Relaxed crystal structures

Pd4Cu5 (Immm), relaxed in r2SCAN:
{"group": "Immm", "cell": {"a": 2.733, "b": 8.099, "c": 10.65}, "sites": [["Pd", "8l", 0, 0.3288, 0.3421], ["Cu", "2a", 0, 0, 0], ["Cu", "4g", 0, 0.3494, 0], ["Cu", "4i", 0, 0, 0.3322]]}

Pd4Cu3Si (I4/mmm), relaxed in r2SCAN:
{"group": "I4/mmm", "cell": {"a": 4.254, "c": 11.627}, "sites": [["Pd", "8g", 0, 0.5, 0.1209], ["Cu", "2a", 0, 0, 0], ["Cu", "4e", 0, 0, 0.2484], ["Si", "2b", 0, 0, 0.5]]}

CaPdCu (Imma), relaxed in r2SCAN:
{"group": "Imma", "cell": {"a": 5.106, "b": 5.569, "c": 7.463}, "sites": [["Ca", "4e", 0, 0.25, 0.6219], ["Pd", "4a", 0, 0, 0], ["Cu", "4c", 0.25, 0.25, 0.25]]}

CaPdCu (Pnma), relaxed in r2SCAN:
{"group": "Pnma", "cell": {"a": 7.051, "b": 4.348, "c": 7.438}, "sites": [["Ca", "4c", 0.0022, 0.25, 0.6989], ["Cu", "4c", 0.1812, 0.25, 0.0848], ["Pd", "4c", 0.303, 0.25, 0.4084]]}

CaPdZn (Imma), relaxed in r2SCAN:
{"group": "Imma", "cell": {"a": 5.263, "b": 5.667, "c": 7.581}, "sites": [["Ca", "4e", 0, 0.25, 0.626], ["Pd", "4a", 0, 0, 0], ["Zn", "4c", 0.25, 0.25, 0.25]]}

TaPd6Cu5 (Cmmm), relaxed in r2SCAN:
{"group": "Cmmm", "cell": {"a": 3.971, "b": 11.839, "c": 7.003}, "sites": [["Ta", "2a", 0, 0, 0], ["Pd", "4l", 0, 0.5, 0.25], ["Pd", "8n", 0, 0.1666, 0.2518], ["Cu", "2d", 0, 0, 0.5], ["Cu", "4i", 0, 0.3312, 0], ["Cu", "4j", 0, 0.3352, 0.5]]}

SrPd6Cu6 (Immm), relaxed in r2SCAN:
{"group": "Immm", "cell": {"a": 4.953, "b": 8.673, "c": 8.835}, "sites": [["Sr", "2a", 0, 0, 0], ["Pd", "4g", 0, 0.3479, 0], ["Pd", "4h", 0, 0.297, 0.5], ["Pd", "4i", 0, 0, 0.3494], ["Cu", "4j", 0.5, 0, 0.2363], ["Cu", "8k", 0.25, 0.25, 0.25]]}

Pd4Cu5Al (P4/mmm), relaxed in r2SCAN:
{"group": "P4/mmm", "cell": {"a": 3.01, "c": 14.357}, "sites": [["Al", "1a", 0, 0, 0], ["Pd", "2h", 0.5, 0.5, 0.1014], ["Cu", "2g", 0, 0, 0.2087], ["Pd", "2h", 0.5, 0.5, 0.3091], ["Cu", "2g", 0, 0, 0.4111], ["Cu", "1d", 0.5, 0.5, 0.5]]}

TaPd6Cu5 (Pmmm), relaxed in r2SCAN:
{"group": "Pmmm", "cell": {"a": 3.94, "b": 3.925, "c": 10.589}, "sites": [["Ta", "1a", 0, 0, 0], ["Pd", "1f", 0.5, 0.5, 0], ["Pd", "2r", 0, 0.5, 0.1806], ["Pd", "2s", 0.5, 0, 0.1803], ["Cu", "2q", 0, 0, 0.3483], ["Cu", "2t", 0.5, 0.5, 0.3443], ["Pd", "1g", 0, 0.5, 0.5], ["Cu", "1d", 0.5, 0, 0.5]]}
